Relaxed surfaces of MgSe2 (Pa-3)

Miller indices refer to the conventional cell with roughly a = 6.5 Å. A slab's termination, or an adsorbate's site, needn't be the most stable one. Unless it was free, the lattice is the bulk crystal's, which may come from another functional.

A (100) slab (8 Mg and 16 Se atoms), relaxed in r2SCAN:
24
Lattice="6.473 0 0 0 6.473 0 0 0 25.4022" pbc="T T F"
Se 2.541 0.786 7.067
Se 0.696 4.023 7.067
Mg 0.144 0.006 8.005
Mg 3.092 3.243 8.005
Se 5.779 2.588 8.388
Se 3.93 5.825 8.388
Se 2.529 2.5 10.448
Se 0.708 5.737 10.448
Mg 6.42 3.18 11.018
Mg 3.289 6.416 11.018
Se 5.797 0.648 11.796
Se 3.912 3.885 11.796
Se 2.561 0.648 13.606
Se 0.676 3.885 13.606
Mg 3.184 3.18 14.384
Mg 0.053 6.416 14.384
Se 5.765 2.5 14.954
Se 3.944 5.737 14.954
Se 2.543 2.588 17.015
Se 0.694 5.825 17.015
Mg 3.381 0.006 17.397
Mg 6.329 3.243 17.397
Se 5.777 0.786 18.336
Se 3.932 4.023 18.336

A (100) slab with CO added as an adsorbate (1 C, 8 Mg, 1 O and 16 Se atoms), relaxed in r2SCAN with the first 16 atoms held:
26
Lattice="6.473 0 0 0 6.473 0 0 0 25.4022" pbc="T T F"
Se 2.541 0.786 5.817
Se 0.696 4.023 5.817
Mg 0.144 0.006 6.755
Mg 3.092 3.243 6.755
Se 5.779 2.588 7.138
Se 3.93 5.825 7.138
Se 2.529 2.5 9.198
Se 0.708 5.737 9.198
Mg 6.42 3.18 9.768
Mg 3.289 6.416 9.768
Se 5.797 0.648 10.546
Se 3.912 3.885 10.546
Se 2.561 0.648 12.356
Se 0.676 3.885 12.356
Mg 3.184 3.18 13.134
Mg 0.053 6.416 13.134
Se 5.777 2.516 13.742
Se 3.948 5.726 13.686
Se 2.542 2.55 15.746
Se 0.69 5.814 15.719
Mg 3.368 6.449 16.118
Mg 6.368 3.235 16.248
Se 5.764 0.719 17.081
Se 3.893 4 17.082
C 0.536 3.629 18.459
O 0.789 3.768 19.545
